Relaxed crystal structures

Ba3Bi5O12 (Ia-3d), relaxed in r2SCAN:
{"group": "Ia-3d", "cell": {"a": 14.371}, "sites": [["Ba", "24c", 0.125, 0, 0.25], ["Bi", "16a", 0, 0, 0], ["Bi", "24d", 0.375, 0, 0.25], ["O", "96h", 0.0283, 0.0505, 0.6433]]}

Nb4N3 (I4/mmm), relaxed in PBEsol:
{"group": "I4/mmm", "cell": {"a": 4.361, "c": 8.583}, "sites": [["Nb", "4c", 0, 0.5, 0], ["Nb", "4e", 0, 0, 0.2533], ["N", "2a", 0, 0, 0], ["N", "4d", 0, 0.5, 0.25]]}

Ca3ZnSi2 (Pnma), relaxed in r2SCAN:
{"group": "Pnma", "cell": {"a": 11.727, "b": 4.28, "c": 11.918}, "sites": [["Ca", "4c", 0.0589, 0.25, 0.1185], ["Ca", "4c", 0.1996, 0.25, 0.8123], ["Ca", "4c", 0.374, 0.25, 0.0611], ["Zn", "4c", 0.1294, 0.25, 0.3703], ["Si", "4c", 0.3056, 0.25, 0.4878], ["Si", "4c", 0.468, 0.25, 0.8166]]}

Ca2Si (Pnma), relaxed in r2SCAN:
{"group": "Pnma", "cell": {"a": 7.619, "b": 4.815, "c": 9.008}, "sites": [["Ca", "4c", 0.0194, 0.25, 0.6775], ["Ca", "4c", 0.1537, 0.25, 0.075], ["Si", "4c", 0.2534, 0.25, 0.3958]]}

TiO (C2/m), relaxed in r2SCAN:
{"group": "C2/m", "cell": {"a": 9.301, "b": 4.128, "c": 5.849, "beta": 107.59}, "sites": [["Ti", "2c", 0, 0, 0.5], ["Ti", "4i", 0.3416, 0, 0.1789], ["Ti", "4i", 0.3557, 0, 0.6718], ["O", "2b", 0, 0.5, 0], ["O", "4i", 0.1742, 0, 0.3476], ["O", "4i", 0.1772, 0, 0.8304]]}

TiO (Fm-3m), relaxed in r2SCAN:
{"group": "Fm-3m", "cell": {"a": 4.292}, "sites": [["Ti", "4a", 0, 0, 0], ["O", "4b", 0.5, 0.5, 0.5]]}

TiO (Fm-3m), relaxed in PBEsol:
{"group": "Fm-3m", "cell": {"a": 4.224}, "sites": [["Ti", "4a", 0, 0, 0], ["O", "4b", 0.5, 0.5, 0.5]]}
